Relaxed surfaces of CoSi2 (Fm-3m)

Miller indices refer to the conventional cell with roughly a = 5.3 Å. A slab's termination, or an adsorbate's site, needn't be the most stable one. Unless it was free, the lattice is the bulk crystal's, which may come from another functional.

A (111) slab (3 Co and 6 Si atoms), relaxed in RPBE:
9
Lattice="3.8112 0 0 -1.9056 3.3006 0 0 0 21.7996" pbc="T T F"
Si 1.906 1.1 7.09
Co 0 0 7.755
Si 0 2.2 8.564
Si 0 0 10.088
Co 0 2.2 10.9
Si 1.906 1.1 11.712
Si 0 2.2 13.236
Co 1.906 1.1 14.044
Si 0 0 14.709

A (111) slab with CO added as an adsorbate (1 C, 9 Co, 1 O and 18 Si atoms), relaxed in RPBE with the first 15 atoms held:
29
Lattice="0 6.6012 0 -5.7168 3.3006 0 0 0 21.7996" pbc="T T F"
Si -1.906 1.1 5.84
Si -3.811 4.401 5.84
Si 0 4.401 5.84
Co 0 0 6.505
Co -1.906 3.301 6.505
Co -3.811 6.601 6.505
Si -3.811 2.2 7.314
Si 0 2.2 7.314
Si -1.906 5.501 7.314
Si 0 0 8.838
Si -1.906 3.301 8.838
Si -3.811 6.601 8.838
Co -3.811 2.2 9.65
Co 0 2.2 9.65
Co -1.906 5.501 9.65
Si -1.906 1.1 10.432
Si -3.811 4.401 10.419
Si 0 4.401 10.432
Si -3.811 2.253 11.97
Si -5.671 5.475 11.97
Si -1.952 5.475 11.97
Co -1.906 1.1 12.77
Co 0 4.401 12.77
Co -3.811 4.401 13.141
Si -1.821 3.252 13.411
Si -0.085 6.552 13.411
Si -3.811 6.699 13.411
C -3.811 4.401 14.898
O -3.811 4.401 16.063
